Relaxed surfaces of CdPo (P63mc)

Miller indices refer to the conventional cell with roughly a = 4.7 Å, c = 7.7 Å. A slab's termination, or an adsorbate's site, needn't be the most stable one. Unless it was free, the lattice is the bulk crystal's, which may come from another functional.

A (10-10) slab (8 Cd and 8 Po atoms), relaxed in PBEsol:
16
Lattice="4.7218 0 0 0 7.7499 0 0 0 28.0106" pbc="T T F"
Po 2.361 3.055 6.941
Cd 2.361 0.453 7.956
Cd 0 3.641 8.489
Po 0 6.676 8.553
Po 0 2.83 11.265
Cd 0 7.664 11.281
Cd 2.361 3.831 12.605
Po 2.361 6.728 12.673
Po 2.361 2.853 15.338
Cd 2.361 7.705 15.405
Cd 0 3.789 16.73
Po 0 6.705 16.746
Po 0 2.801 19.457
Cd 0 7.516 19.522
Cd 2.361 4.328 20.054
Po 2.361 6.93 21.07

A (11-20) slab (14 Cd and 14 Po atoms), relaxed in PBEsol:
28
Lattice="7.7499 0 0 0 8.1784 0 0 0 28.5453" pbc="T T F"
Po 6.798 2.607 6.983
Po 2.923 5.571 6.983
Cd 4.162 3.182 7.852
Cd 0.287 4.996 7.852
Cd 7.678 1.474 9.459
Cd 3.803 6.704 9.459
Po 2.848 1.307 9.572
Po 6.723 6.871 9.572
Cd 3.81 2.721 11.908
Po 6.723 2.721 11.903
Po 2.848 5.458 11.903
Cd 7.685 5.457 11.908
Po 2.857 1.363 14.273
Cd 7.708 1.364 14.273
Cd 3.833 6.814 14.273
Po 6.732 6.815 14.273
Cd 3.81 2.721 16.638
Po 6.723 2.721 16.642
Po 2.848 5.458 16.642
Cd 7.685 5.457 16.638
Po 2.848 1.307 18.973
Po 6.723 6.871 18.973
Cd 7.678 1.474 19.086
Cd 3.803 6.704 19.086
Cd 4.162 3.182 20.693
Cd 0.287 4.996 20.693
Po 6.798 2.607 21.563
Po 2.923 5.571 21.563

A (21-30) slab (14 Cd and 14 Po atoms), relaxed in PBEsol:
28
Lattice="7.7499 0 0 0 12.4926 0 0 0 24.1686" pbc="T T F"
Po 2.939 9.945 7.037
Po 6.783 7.004 7.547
Cd 0.316 9.489 7.968
Cd 4.155 7.744 8.321
Po 2.954 1.862 8.409
Cd 3.589 11.682 9.243
Po 6.612 11.613 9.254
Cd 0.373 1.547 9.456
Cd 7.663 6.325 10.182
Po 2.834 6.143 10.293
Cd 3.789 3.355 10.684
Po 6.713 3.618 10.846
Po 2.792 10.707 11.847
Cd 7.612 10.751 11.839
Cd 3.737 7.988 12.329
Po 6.667 8.032 12.321
Po 2.839 2.629 13.323
Cd 7.664 2.891 13.484
Po 6.709 0.104 13.876
Cd 3.788 12.414 13.986
Cd 4.248 4.699 14.713
Po 2.737 7.126 14.914
Cd 7.464 7.057 14.926
Po 6.828 4.384 15.759
Cd 0.28 10.995 15.848
Cd 4.191 9.25 16.2
Po 2.908 11.735 16.622
Po 6.814 8.794 17.131

A (10-12) slab (24 Cd and 24 Po atoms), relaxed in PBEsol with the first 24 atoms held:
48
Lattice="9.4436 0 0 0 11.2671 0 0 0 31.2562" pbc="T T F"
Cd 0 1.373 11.878
Cd 4.722 1.373 11.878
Po 2.361 10.981 12.109
Po 7.083 10.981 12.109
Cd 0 6.017 12.815
Cd 4.722 6.017 12.815
Po 0 3.369 13.984
Po 4.722 3.369 13.984
Cd 2.361 9.672 14.691
Cd 7.083 9.672 14.691
Po 0 8.013 14.921
Po 4.722 8.013 14.921
Cd 2.361 3.049 15.628
Cd 7.083 3.049 15.628
Po 2.361 0.4 16.797
Po 7.083 0.4 16.797
Cd 0 6.704 17.503
Cd 4.722 6.704 17.503
Po 2.361 5.045 17.734
Po 7.083 5.045 17.734
Cd 0 0.081 18.441
Cd 4.722 0.081 18.441
Po 0 8.699 19.609
Po 4.722 8.699 19.609
Po 4.722 9.748 8.077
Po 0 8.993 8.252
Cd 0 0.388 8.721
Po 4.722 2.121 9.061
Po 0 3.056 9.412
Cd 2.544 9.181 9.751
Cd 6.899 9.181 9.751
Cd 2.817 4.034 9.867
Cd 6.626 4.034 9.867
Po 2.374 6.502 11.175
Po 7.069 6.502 11.175
Cd 2.411 3.834 20.37
Cd 7.033 3.834 20.37
Po 4.722 2.084 20.513
Po 0 2.18 20.484
Cd 2.376 8.365 21.313
Cd 7.068 8.365 21.313
Cd 0 0.106 22.447
Cd 4.722 0.021 22.491
Cd 0 5.695 22.518
Po 2.725 5.716 22.535
Po 6.718 5.716 22.535
Po 2.332 10.186 23.562
Po 7.112 10.186 23.562
